Relaxed structures from a DFT study of B on C's site at the Si core of the basal 30° Shockley partial in SiC (P63mc)

They can include metastable forms and reference structures, such as a clean host or a free molecule. Learned potentials proposed many of the starting structures, and made any amorphous part.

The defect in the perfect supercell (BC447Si448, charge +1, net moment 1.7 μB), relaxed in r2SCAN with forces of up to 0.24 eV/Å left:
896
Lattice="18.6574 -20.1532 -1.5388 18.6574 20.1532 1.5388 0 0 12.3107" pbc="T T T"
Si 17.761 -17.618 -0.003
C 17.766 -15.728 0.001
Si 15.989 -15.109 -0.001
Si 21.325 -15.109 0.001
C 15.99 -13.223 0
C 21.324 -13.223 0.001
Si 14.213 -12.593 -0.001
Si 19.546 -12.591 0
Si 24.877 -12.593 0.001
C 14.214 -10.699 0
C 19.546 -10.698 0
C 24.877 -10.7 0
Si 10.661 -10.078 0
Si 15.991 -10.075 0
Si 21.323 -10.075 0.001
Si 26.654 -10.077 0
C 10.661 -8.19 0
C 15.992 -8.187 0
C 21.323 -8.187 0
C 26.653 -8.188 -0.001
Si 7.109 -7.562 0
Si 12.438 -7.558 0.001
Si 17.769 -7.556 0
Si 23.1 -7.557 0
Si 28.43 -7.558 -0.001
C 7.11 -5.667 0
C 12.438 -5.663 0.001
C 17.768 -5.662 0
C 23.099 -5.663 -0.001
C 28.43 -5.663 -0.002
Si 5.333 -5.046 0.001
Si 10.662 -5.041 0
Si 15.992 -5.039 0
Si 21.322 -5.039 -0.001
Si 26.653 -5.039 -0.002
Si 31.984 -5.041 -0.003
C 5.335 -3.155 0.002
C 10.662 -3.152 0.001
C 15.992 -3.151 0.001
C 21.322 -3.151 0
C 26.653 -3.151 -0.002
C 31.984 -3.152 -0.003
Si 3.555 -2.529 0.006
Si 8.886 -2.521 0.002
Si 14.215 -2.52 0.001
Si 19.546 -2.52 0
Si 24.876 -2.52 -0.001
Si 30.206 -2.521 -0.003
C 3.567 -0.631 0.004
C 8.887 -0.626 0.003
C 14.215 -0.626 0.001
C 19.546 -0.626 0
C 24.876 -0.626 -0.001
C 30.204 -0.626 -0.002
C 35.499 -0.628 -0.02
Si 5.345 0.003 0.008
Si 10.665 -0.001 0.002
Si 15.993 -0.002 0.001
Si 21.322 -0.002 0
Si 26.652 -0.002 -0.001
C 18.651 -18.23 1.549
Si 20.441 -17.619 1.545
C 15.102 -15.736 1.538
C 20.435 -15.729 1.542
Si 18.657 -15.107 1.54
C 13.326 -13.226 1.538
C 18.657 -13.221 1.54
C 23.99 -13.223 1.541
Si 16.879 -12.591 1.538
Si 22.212 -12.592 1.54
C 11.549 -10.701 1.539
C 16.88 -10.698 1.539
C 22.211 -10.699 1.54
Si 13.326 -10.076 1.539
Si 18.657 -10.074 1.539
Si 23.989 -10.075 1.54
C 7.997 -8.192 1.539
C 13.326 -8.188 1.539
C 18.657 -8.187 1.539
C 23.988 -8.188 1.539
C 29.319 -8.189 1.538
Si 9.774 -7.56 1.539
Si 15.103 -7.557 1.539
Si 20.434 -7.556 1.539
Si 25.765 -7.557 1.538
C 9.774 -5.665 1.54
C 15.103 -5.663 1.539
C 20.434 -5.662 1.538
C 25.765 -5.663 1.538
C 31.096 -5.664 1.536
Si 7.997 -5.043 1.54
Si 13.326 -5.04 1.539
Si 18.657 -5.039 1.539
Si 23.988 -5.039 1.538
Si 29.318 -5.04 1.537
C 7.999 -3.153 1.541
C 13.327 -3.151 1.54
C 18.657 -3.151 1.539
C 23.988 -3.151 1.538
C 29.318 -3.151 1.537
Si 6.222 -2.523 1.541
Si 11.551 -2.52 1.54
Si 16.88 -2.52 1.539
Si 22.211 -2.52 1.538
Si 27.541 -2.52 1.537
Si 32.872 -2.521 1.535
B 0.907 -0.654 1.519
C 6.227 -0.626 1.545
C 11.551 -0.626 1.541
C 16.88 -0.626 1.54
C 22.211 -0.626 1.538
C 27.54 -0.626 1.537
C 32.866 -0.625 1.536
Si 8.004 0 1.543
Si 13.328 -0.002 1.54
Si 18.657 -0.002 1.539
Si 23.987 -0.002 1.538
Si 29.316 -0.001 1.537
Si 34.638 0.002 1.532
C 2.684 1.916 1.547
C 7.998 1.888 1.542
C 13.327 1.887 1.54
C 18.657 1.886 1.539
C 23.987 1.886 1.538
C 29.317 1.887 1.537
C 34.646 1.891 1.537
Si 4.457 2.537 1.545
Si 9.777 2.52 1.541
Si 15.104 2.518 1.54
Si 20.434 2.517 1.539
Si 25.764 2.518 1.538
Si 31.092 2.52 1.537
C 4.45 4.425 1.542
C 9.774 4.414 1.54
C 15.103 4.412 1.539
C 20.434 4.411 1.538
C 25.764 4.412 1.538
C 31.095 4.414 1.538
Si 7.998 5.04 1.54
Si 13.327 5.037 1.539
Si 18.657 5.035 1.538
Si 23.987 5.035 1.538
Si 29.317 5.038 1.538
C 7.997 6.927 1.54
C 13.326 6.924 1.539
C 18.657 6.923 1.538
C 23.988 6.923 1.538
C 29.318 6.926 1.538
Si 11.55 7.557 1.539
Si 16.88 7.553 1.538
Si 22.211 7.553 1.538
Si 27.541 7.556 1.538
C 16.88 9.447 1.538
C 22.212 9.447 1.538
C 11.549 9.451 1.539
C 27.542 9.45 1.539
Si 13.326 10.074 1.538
Si 18.657 10.069 1.538
Si 23.989 10.07 1.538
C 13.326 11.962 1.537
C 18.657 11.957 1.536
C 23.99 11.958 1.537
Si 15.103 12.591 1.537
Si 20.435 12.585 1.537
C 15.104 14.487 1.536
C 20.435 14.477 1.538
Si 18.652 15.088 1.528
C 18.646 16.961 1.519
Si 16.881 17.626 1.531
Si 18.627 -20.096 1.581
Si 2.724 0.032 1.576
Si 17.761 -17.612 3.089
C 17.766 -15.726 3.083
Si 15.988 -15.107 3.078
Si 21.324 -15.109 3.08
C 15.99 -13.222 3.078
C 21.324 -13.223 3.08
Si 14.213 -12.593 3.077
Si 19.546 -12.591 3.078
Si 24.878 -12.593 3.08
C 14.214 -10.699 3.078
C 19.546 -10.698 3.078
C 24.877 -10.699 3.079
Si 10.661 -10.078 3.078
Si 15.991 -10.075 3.078
Si 21.323 -10.075 3.079
Si 26.654 -10.076 3.078
C 10.662 -8.19 3.078
C 15.992 -8.187 3.078
C 21.323 -8.187 3.078
C 26.654 -8.188 3.077
Si 7.109 -7.562 3.079
Si 12.438 -7.558 3.078
Si 17.769 -7.556 3.078
Si 23.1 -7.557 3.078
Si 28.43 -7.558 3.077
C 7.111 -5.667 3.079
C 12.438 -5.663 3.078
C 17.768 -5.662 3.078
C 23.099 -5.663 3.077
C 28.43 -5.664 3.076
Si 5.334 -5.046 3.078
Si 10.662 -5.041 3.079
Si 15.992 -5.039 3.078
Si 21.322 -5.039 3.077
Si 26.653 -5.04 3.076
Si 31.984 -5.042 3.075
C 5.337 -3.156 3.08
C 10.663 -3.152 3.079
C 15.992 -3.151 3.078
C 21.322 -3.151 3.077
C 26.653 -3.151 3.076
C 31.984 -3.152 3.074
Si 3.559 -2.527 3.075
Si 8.886 -2.521 3.08
Si 14.215 -2.52 3.079
Si 19.546 -2.52 3.077
Si 24.876 -2.52 3.076
Si 30.206 -2.521 3.075
C 3.591 -0.628 3.102
C 8.888 -0.626 3.082
C 14.215 -0.625 3.079
C 19.545 -0.626 3.078
C 24.876 -0.626 3.077
C 30.205 -0.625 3.076
C 35.529 -0.625 3.075
Si 5.356 0.002 3.092
Si 10.665 -0.001 3.081
Si 15.992 -0.002 3.079
Si 21.322 -0.002 3.078
Si 26.652 -0.002 3.076
Si 31.979 0.001 3.075
C 5.338 1.891 3.083
C 10.662 1.887 3.08
C 15.992 1.886 3.078
C 21.322 1.886 3.077
C 26.652 1.887 3.076
C 31.982 1.889 3.076
Si 7.115 2.523 3.083
Si 12.44 2.519 3.079
Si 17.769 2.517 3.078
Si 23.099 2.517 3.077
Si 28.428 2.519 3.076
Si 33.756 2.524 3.075
C 7.111 4.416 3.08
C 12.438 4.412 3.078
C 17.768 4.411 3.077
C 23.099 4.411 3.077
C 28.429 4.413 3.076
Si 5.335 5.045 3.081
Si 10.662 5.038 3.079
Si 15.992 5.035 3.078
Si 21.322 5.035 3.077
Si 26.652 5.036 3.076
Si 31.982 5.04 3.076
C 10.662 6.926 3.078
C 15.991 6.923 3.078
C 21.323 6.923 3.077
C 26.653 6.924 3.077
Si 8.885 7.558 3.079
Si 14.215 7.555 3.078
Si 19.546 7.553 3.077
Si 24.876 7.554 3.077
Si 30.206 7.558 3.077
C 14.214 9.449 3.077
C 19.546 9.447 3.077
C 24.877 9.448 3.078
C 8.884 9.452 3.078
Si 10.662 10.075 3.078
Si 15.991 10.071 3.077
Si 21.324 10.069 3.077
Si 26.653 10.073 3.078
C 15.991 11.959 3.076
C 21.325 11.956 3.077
Si 12.438 12.594 3.076
Si 17.768 12.585 3.076
Si 23.105 12.584 3.078
C 17.767 14.477 3.075
C 23.11 14.473 3.079
Si 15.994 15.109 3.075
Si 21.334 15.088 3.077
C 15.993 17.001 3.074
C 21.347 16.96 3.079
Si 19.556 17.569 3.06
Si 18.652 -20.146 4.624
C 18.657 -18.261 4.616
Si 20.437 -17.63 4.621
C 15.101 -15.736 4.616
C 20.434 -15.736 4.619
Si 18.658 -15.107 4.619
C 13.326 -13.226 4.616
C 18.658 -13.222 4.618
C 23.989 -13.226 4.618
Si 16.88 -12.592 4.616
Si 22.212 -12.592 4.618
C 11.549 -10.701 4.617
C 16.88 -10.699 4.617
C 22.212 -10.699 4.617
Si 13.326 -10.076 4.617
Si 18.657 -10.074 4.617
Si 23.989 -10.075 4.617
C 7.997 -8.191 4.617
C 13.326 -8.188 4.617
C 18.657 -8.187 4.617
C 23.988 -8.188 4.617
C 29.319 -8.189 4.615
Si 9.774 -7.559 4.617
Si 15.103 -7.557 4.617
Si 20.434 -7.556 4.617
Si 25.765 -7.557 4.616
C 9.774 -5.665 4.618
C 15.103 -5.663 4.617
C 20.434 -5.662 4.616
C 25.765 -5.663 4.615
C 31.095 -5.664 4.614
Si 7.998 -5.042 4.618
Si 13.327 -5.04 4.617
Si 18.657 -5.039 4.616
Si 23.988 -5.039 4.615
Si 29.318 -5.04 4.614
C 7.999 -3.153 4.619
C 13.327 -3.151 4.618
C 18.657 -3.151 4.617
C 23.988 -3.151 4.615
C 29.318 -3.151 4.614
Si 6.223 -2.522 4.62
Si 11.551 -2.52 4.618
Si 16.88 -2.52 4.617
Si 22.211 -2.52 4.616
Si 27.541 -2.52 4.614
Si 32.872 -2.522 4.612
C 0.893 -0.625 4.618
C 6.232 -0.626 4.628
C 11.551 -0.626 4.619
C 16.88 -0.626 4.617
C 22.21 -0.626 4.616
C 27.541 -0.626 4.615
C 32.869 -0.625 4.613
Si 2.676 0.002 4.623
Si 8.006 0 4.624
Si 13.328 -0.001 4.618
Si 18.657 -0.002 4.617
Si 23.987 -0.002 4.616
Si 29.316 -0.001 4.614
Si 34.641 0.007 4.622
C 2.667 1.89 4.62
C 8 1.888 4.621
C 13.327 1.887 4.618
C 18.657 1.886 4.617
C 23.987 1.886 4.615
C 29.317 1.887 4.615
C 34.648 1.892 4.615
Si 4.447 2.523 4.621
Si 9.777 2.52 4.62
Si 15.104 2.518 4.617
Si 20.434 2.517 4.616
Si 25.763 2.518 4.615
Si 31.092 2.521 4.614
C 4.444 4.417 4.619
C 9.774 4.414 4.618
C 15.103 4.412 4.617
C 20.434 4.411 4.616
C 25.764 4.412 4.615
C 31.094 4.414 4.615
Si 7.998 5.04 4.619
Si 13.327 5.037 4.617
Si 18.657 5.035 4.616
Si 23.987 5.035 4.615
Si 29.317 5.038 4.615
C 7.997 6.927 4.618
C 13.326 6.924 4.617
C 18.657 6.923 4.616
C 23.988 6.923 4.616
C 29.318 6.926 4.616
Si 11.55 7.557 4.617
Si 16.88 7.554 4.616
Si 22.211 7.553 4.616
Si 27.541 7.556 4.616
C 16.88 9.448 4.616
C 22.212 9.447 4.617
C 11.55 9.451 4.616
C 27.542 9.45 4.617
Si 13.327 10.074 4.616
Si 18.658 10.069 4.616
Si 23.989 10.07 4.617
C 13.326 11.963 4.615
C 18.657 11.957 4.616
C 23.99 11.958 4.618
Si 15.103 12.591 4.615
Si 20.436 12.585 4.617
C 15.104 14.488 4.614
C 20.436 14.477 4.617
Si 18.656 15.091 4.617
C 18.652 16.971 4.626
Si 16.887 17.629 4.609
Si 19.546 17.628 6.145
Si 17.766 -17.628 6.157
C 17.768 -15.736 6.156
Si 15.99 -15.111 6.155
Si 21.323 -15.112 6.158
C 15.992 -13.224 6.155
C 21.323 -13.225 6.157
Si 14.214 -12.594 6.155
Si 19.547 -12.591 6.156
Si 24.877 -12.594 6.157
C 14.215 -10.7 6.155
C 19.546 -10.698 6.156
C 24.877 -10.7 6.156
Si 10.661 -10.078 6.156
Si 15.992 -10.075 6.156
Si 21.323 -10.075 6.156
Si 26.654 -10.077 6.156
C 10.662 -8.19 6.156
C 15.992 -8.188 6.155
C 21.323 -8.187 6.155
C 26.653 -8.189 6.155
Si 7.108 -7.56 6.156
Si 12.438 -7.558 6.156
Si 17.769 -7.556 6.156
Si 23.1 -7.556 6.155
Si 28.43 -7.558 6.154
C 7.108 -5.665 6.156
C 12.438 -5.663 6.156
C 17.768 -5.662 6.155
C 23.099 -5.662 6.155
C 28.43 -5.664 6.153
Si 5.331 -5.042 6.156
Si 10.662 -5.04 6.156
Si 15.992 -5.039 6.155
Si 21.322 -5.039 6.155
Si 26.653 -5.04 6.154
Si 31.983 -5.042 6.152
C 5.331 -3.152 6.157
C 10.662 -3.152 6.157
C 15.992 -3.151 6.156
C 21.322 -3.151 6.155
C 26.653 -3.151 6.154
C 31.984 -3.152 6.152
Si 3.554 -2.522 6.156
Si 8.886 -2.521 6.158
Si 14.215 -2.52 6.156
Si 19.546 -2.52 6.155
Si 24.875 -2.52 6.154
Si 30.205 -2.521 6.152
C 3.556 -0.625 6.164
C 8.889 -0.626 6.162
C 14.215 -0.626 6.157
C 19.545 -0.626 6.155
C 24.875 -0.626 6.154
C 30.205 -0.626 6.152
C 35.537 -0.624 6.151
Si 5.335 -0.001 6.162
Si 10.665 -0.001 6.159
Si 15.993 -0.002 6.157
Si 21.322 -0.002 6.155
Si 26.651 -0.001 6.154
Si 31.98 0.001 6.154
C 5.332 1.888 6.16
C 10.663 1.887 6.158
C 15.992 1.886 6.156
C 21.322 1.886 6.155
C 26.652 1.887 6.154
C 31.982 1.888 6.153
Si 7.11 2.52 6.159
Si 12.44 2.519 6.157
Si 17.769 2.517 6.156
Si 23.099 2.517 6.155
Si 28.427 2.519 6.153
Si 33.755 2.525 6.155
C 7.108 4.414 6.157
C 12.438 4.413 6.156
C 17.768 4.411 6.155
C 23.099 4.411 6.154
C 28.429 4.413 6.154
Si 5.332 5.04 6.158
Si 10.662 5.038 6.157
Si 15.992 5.035 6.155
Si 21.322 5.035 6.155
Si 26.652 5.036 6.154
Si 31.981 5.04 6.154
C 10.662 6.926 6.156
C 15.992 6.923 6.155
C 21.323 6.923 6.155
C 26.653 6.924 6.155
Si 8.885 7.558 6.156
Si 14.215 7.555 6.155
Si 19.546 7.553 6.155
Si 24.876 7.554 6.155
Si 30.206 7.558 6.155
C 14.214 9.449 6.155
C 19.546 9.447 6.155
C 24.877 9.448 6.156
C 8.885 9.452 6.156
Si 10.662 10.075 6.155
Si 15.992 10.071 6.155
Si 21.324 10.07 6.156
Si 26.653 10.073 6.156
C 15.991 11.96 6.154
C 21.324 11.958 6.156
Si 12.438 12.594 6.154
Si 17.768 12.586 6.156
Si 23.101 12.59 6.156
C 17.767 14.478 6.158
C 23.101 14.486 6.156
Si 15.993 15.109 6.152
Si 21.323 15.109 6.153
C 15.993 17.001 6.151
C 21.324 17.001 6.154
C 18.654 -18.263 7.694
Si 20.434 -17.632 7.699
C 15.101 -15.736 7.692
C 20.433 -15.738 7.697
Si 18.657 -15.108 7.693
C 13.326 -13.226 7.694
C 18.658 -13.222 7.694
C 23.988 -13.226 7.695
Si 16.88 -12.592 7.694
Si 22.212 -12.593 7.695
C 11.549 -10.701 7.694
C 16.88 -10.699 7.694
C 22.211 -10.7 7.695
Si 13.326 -10.077 7.694
Si 18.658 -10.075 7.695
Si 23.988 -10.076 7.695
C 7.996 -8.19 7.694
C 13.326 -8.188 7.694
C 18.657 -8.187 7.694
C 23.988 -8.188 7.694
C 29.318 -8.189 7.693
Si 9.773 -7.559 7.695
Si 15.103 -7.557 7.695
Si 20.434 -7.556 7.694
Si 25.765 -7.557 7.694
C 9.773 -5.664 7.695
C 15.103 -5.663 7.695
C 20.434 -5.662 7.694
C 25.765 -5.663 7.693
C 31.095 -5.664 7.691
Si 7.996 -5.041 7.695
Si 13.327 -5.04 7.695
Si 18.657 -5.039 7.694
Si 23.988 -5.039 7.693
Si 29.318 -5.041 7.691
C 7.996 -3.152 7.696
C 13.327 -3.151 7.695
C 18.657 -3.151 7.694
C 23.988 -3.151 7.693
C 29.318 -3.152 7.691
Si 6.219 -2.521 7.697
Si 11.551 -2.52 7.696
Si 16.881 -2.52 7.694
Si 22.211 -2.52 7.693
Si 27.54 -2.52 7.692
Si 32.871 -2.521 7.69
C 0.888 -0.626 7.695
C 6.219 -0.626 7.701
C 11.551 -0.626 7.697
C 16.88 -0.626 7.695
C 22.211 -0.626 7.694
C 27.54 -0.626 7.692
C 32.87 -0.625 7.69
Si 2.667 0.001 7.702
Si 7.998 -0.001 7.699
Si 13.329 -0.001 7.696
Si 18.657 -0.002 7.695
Si 23.987 -0.002 7.693
Si 29.314 -0.001 7.691
Si 34.644 0.002 7.691
C 2.665 1.889 7.699
C 7.996 1.887 7.698
C 13.327 1.887 7.696
C 18.657 1.886 7.694
C 23.987 1.886 7.693
C 29.316 1.887 7.692
C 34.648 1.89 7.691
Si 4.443 2.521 7.699
Si 9.774 2.519 7.697
Si 15.104 2.518 7.695
Si 20.434 2.517 7.694
Si 25.763 2.518 7.693
Si 31.091 2.521 7.692
C 4.442 4.414 7.697
C 9.773 4.413 7.696
C 15.103 4.412 7.694
C 20.434 4.411 7.694
C 25.764 4.412 7.693
C 31.093 4.414 7.692
Si 7.997 5.039 7.696
Si 13.327 5.037 7.695
Si 18.657 5.035 7.694
Si 23.987 5.035 7.693
Si 29.316 5.038 7.693
C 7.996 6.926 7.695
C 13.326 6.925 7.694
C 18.657 6.923 7.694
C 23.988 6.923 7.694
C 29.318 6.926 7.694
Si 11.55 7.557 7.694
Si 16.88 7.554 7.694
Si 22.211 7.553 7.694
Si 27.541 7.556 7.694
C 16.881 9.449 7.693
C 22.212 9.448 7.694
C 11.55 9.451 7.694
C 27.542 9.45 7.694
Si 13.327 10.074 7.694
Si 18.658 10.07 7.694
Si 23.988 10.072 7.694
C 13.326 11.963 7.693
C 18.658 11.959 7.694
C 23.989 11.961 7.695
Si 15.103 12.592 7.692
Si 20.435 12.591 7.694
C 15.103 14.488 7.691
C 20.435 14.487 7.694
Si 18.657 15.108 7.691
C 18.658 17.001 7.691
Si 16.881 17.631 7.689
Si 17.759 -17.616 9.225
C 17.764 -15.727 9.229
Si 15.988 -15.108 9.231
Si 21.323 -15.112 9.236
C 15.99 -13.222 9.233
C 21.323 -13.225 9.234
Si 14.213 -12.593 9.232
Si 19.546 -12.592 9.233
Si 24.877 -12.593 9.233
C 14.214 -10.699 9.233
C 19.546 -10.699 9.233
C 24.877 -10.7 9.233
Si 10.661 -10.078 9.233
Si 15.991 -10.075 9.233
Si 21.323 -10.075 9.233
Si 26.654 -10.077 9.233
C 10.661 -8.19 9.233
C 15.992 -8.188 9.233
C 21.323 -8.187 9.233
C 26.653 -8.189 9.232
Si 7.108 -7.56 9.233
Si 12.438 -7.558 9.233
Si 17.769 -7.556 9.233
Si 23.1 -7.557 9.233
Si 28.43 -7.558 9.232
C 7.108 -5.665 9.234
C 12.438 -5.663 9.233
C 17.768 -5.662 9.233
C 23.099 -5.663 9.232
C 28.43 -5.664 9.231
Si 5.33 -5.042 9.234
Si 10.661 -5.04 9.233
Si 15.992 -5.039 9.233
Si 21.322 -5.039 9.232
Si 26.653 -5.04 9.231
Si 31.983 -5.042 9.229
C 5.33 -3.152 9.236
C 10.662 -3.151 9.235
C 15.992 -3.151 9.234
C 21.322 -3.151 9.233
C 26.653 -3.151 9.231
C 31.982 -3.152 9.228
Si 3.552 -2.522 9.237
Si 8.885 -2.521 9.235
Si 14.216 -2.52 9.234
Si 19.546 -2.52 9.233
Si 24.876 -2.52 9.232
Si 30.205 -2.521 9.229
C 3.55 -0.626 9.242
C 8.885 -0.626 9.237
C 14.216 -0.626 9.235
C 19.546 -0.626 9.233
C 24.876 -0.626 9.232
C 30.202 -0.626 9.228
C 35.531 -0.626 9.228
Si 5.33 -0.001 9.24
Si 10.664 -0.001 9.236
Si 15.993 -0.002 9.234
Si 21.322 -0.002 9.233
Si 26.651 -0.001 9.232
Si 31.975 0 9.227
Si 37.303 0.004 9.23
C 5.33 1.888 9.238
C 10.662 1.887 9.235
C 15.992 1.886 9.234
C 21.322 1.886 9.232
C 26.652 1.887 9.231
C 31.98 1.888 9.229
Si 7.108 2.52 9.236
Si 12.44 2.519 9.234
Si 17.769 2.517 9.233
Si 23.099 2.517 9.232
Si 28.428 2.519 9.232
Si 33.754 2.524 9.23
C 7.108 4.414 9.235
C 12.438 4.412 9.234
C 17.768 4.411 9.233
C 23.099 4.411 9.232
C 28.429 4.413 9.232
Si 5.331 5.039 9.235
Si 10.662 5.038 9.233
Si 15.992 5.036 9.233
Si 21.322 5.035 9.232
Si 26.652 5.036 9.232
Si 31.981 5.04 9.231
C 10.662 6.926 9.234
C 15.992 6.924 9.233
C 21.323 6.923 9.232
C 26.653 6.924 9.232
Si 8.885 7.558 9.233
Si 14.215 7.555 9.233
Si 19.546 7.553 9.232
Si 24.876 7.555 9.232
Si 30.206 7.558 9.232
C 14.215 9.45 9.232
C 19.547 9.447 9.232
C 24.877 9.449 9.233
C 8.884 9.452 9.233
Si 10.662 10.075 9.233
Si 15.992 10.072 9.232
Si 21.323 10.071 9.233
Si 26.653 10.074 9.233
C 15.992 11.961 9.231
C 21.323 11.961 9.232
Si 12.438 12.594 9.232
Si 17.769 12.59 9.231
Si 23.1 12.592 9.233
C 17.769 14.486 9.23
C 23.1 14.488 9.234
Si 15.992 15.11 9.229
Si 21.323 15.11 9.233
C 15.991 17.001 9.228
C 21.323 17.001 9.234
Si 19.546 17.63 9.231
C 18.643 -18.236 10.761
Si 20.434 -17.63 10.777
C 15.102 -15.736 10.771
C 20.434 -15.735 10.775
Si 18.656 -15.109 10.771
C 13.326 -13.226 10.771
C 18.657 -13.222 10.772
C 23.989 -13.223 10.772
Si 16.879 -12.592 10.771
Si 22.212 -12.592 10.772
C 11.549 -10.701 10.772
C 16.88 -10.699 10.772
C 22.211 -10.699 10.772
Si 13.326 -10.076 10.772
Si 18.657 -10.075 10.772
Si 23.989 -10.075 10.772
C 7.997 -8.191 10.772
C 13.326 -8.188 10.772
C 18.657 -8.187 10.772
C 23.988 -8.188 10.772
C 29.319 -8.189 10.771
Si 9.773 -7.559 10.772
Si 15.103 -7.557 10.772
Si 20.434 -7.556 10.772
Si 25.765 -7.557 10.771
C 9.774 -5.664 10.772
C 15.103 -5.663 10.772
C 20.434 -5.662 10.771
C 25.765 -5.663 10.771
C 31.095 -5.664 10.769
Si 7.997 -5.042 10.772
Si 13.326 -5.04 10.772
Si 18.657 -5.039 10.772
Si 23.988 -5.039 10.771
Si 29.318 -5.04 10.77
C 7.997 -3.152 10.774
C 13.327 -3.151 10.773
C 18.657 -3.151 10.772
C 23.988 -3.151 10.771
C 29.318 -3.151 10.769
Si 6.22 -2.523 10.774
Si 11.55 -2.52 10.773
Si 16.881 -2.52 10.772
Si 22.211 -2.52 10.771
Si 27.541 -2.52 10.77
Si 32.869 -2.522 10.767
C 0.882 -0.63 10.768
C 6.221 -0.627 10.776
C 11.55 -0.626 10.774
C 16.88 -0.626 10.773
C 22.211 -0.626 10.771
C 27.54 -0.626 10.77
C 32.858 -0.626 10.763
Si 2.661 -0.001 10.786
Si 8.001 0 10.776
Si 13.328 -0.002 10.774
Si 18.657 -0.002 10.772
Si 23.987 -0.002 10.771
Si 29.315 -0.001 10.77
Si 34.627 0.002 10.758
C 2.663 1.887 10.779
C 7.997 1.887 10.774
C 13.327 1.887 10.773
C 18.657 1.886 10.772
C 23.987 1.886 10.771
C 29.317 1.887 10.77
C 34.644 1.891 10.767
Si 4.442 2.52 10.777
Si 9.775 2.52 10.774
Si 15.104 2.518 10.773
Si 20.434 2.517 10.772
Si 25.764 2.518 10.771
Si 31.092 2.52 10.77
C 4.442 4.415 10.775
C 9.774 4.413 10.773
C 15.103 4.412 10.772
C 20.434 4.411 10.771
C 25.764 4.412 10.771
C 31.094 4.414 10.77
Si 7.997 5.039 10.772
Si 13.327 5.037 10.772
Si 18.657 5.035 10.771
Si 23.987 5.035 10.771
Si 29.317 5.038 10.77
C 7.997 6.927 10.773
C 13.326 6.925 10.772
C 18.657 6.923 10.771
C 23.988 6.923 10.771
C 29.318 6.926 10.771
Si 11.55 7.557 10.772
Si 16.88 7.554 10.771
Si 22.211 7.553 10.771
Si 27.541 7.556 10.771
C 16.88 9.448 10.771
C 22.212 9.448 10.771
C 11.549 9.451 10.772
C 27.542 9.45 10.772
Si 13.326 10.074 10.771
Si 18.658 10.07 10.77
Si 23.988 10.072 10.771
C 13.326 11.962 10.77
C 18.658 11.958 10.769
C 23.989 11.962 10.772
Si 15.103 12.591 10.77
Si 20.435 12.59 10.771
C 15.102 14.487 10.768
C 20.434 14.486 10.771
Si 18.656 15.107 10.769
C 18.655 16.999 10.768
Si 16.878 17.63 10.768
Si 31.978 -0.001 12.306
Si 37.253 0.035 12.285
C 5.334 1.89 12.316
C 10.662 1.887 12.312
C 15.992 1.886 12.311
C 21.322 1.886 12.31
C 26.652 1.887 12.309
C 31.982 1.888 12.308
Si 7.113 2.522 12.313
Si 12.44 2.519 12.312
Si 17.769 2.517 12.311
Si 23.099 2.517 12.31
Si 28.428 2.519 12.309
Si 33.756 2.523 12.308
C 7.11 4.415 12.312
C 12.438 4.413 12.311
C 17.768 4.411 12.31
C 23.099 4.411 12.31
C 28.43 4.413 12.309
Si 5.334 5.044 12.311
Si 10.662 5.038 12.311
Si 15.992 5.036 12.31
Si 21.322 5.035 12.31
Si 26.652 5.036 12.309
Si 31.982 5.04 12.309
C 10.661 6.926 12.311
C 15.991 6.923 12.31
C 21.323 6.923 12.31
C 26.653 6.924 12.31
Si 8.885 7.558 12.311
Si 14.215 7.555 12.31
Si 19.546 7.553 12.31
Si 24.876 7.554 12.31
Si 30.206 7.558 12.31
C 14.214 9.449 12.31
C 19.546 9.447 12.309
C 24.877 9.448 12.31
C 8.884 9.452 12.311
Si 10.662 10.075 12.311
Si 15.991 10.071 12.31
Si 21.323 10.07 12.31
Si 26.653 10.073 12.31
C 15.99 11.958 12.309
C 21.324 11.958 12.309
Si 12.438 12.594 12.309
Si 17.767 12.584 12.306
Si 23.1 12.59 12.311
C 17.764 14.474 12.301
C 23.1 14.486 12.312
Si 15.991 15.107 12.306
Si 21.322 15.107 12.312
C 15.989 16.998 12.304
C 21.322 16.999 12.314
Si 19.541 17.623 12.313
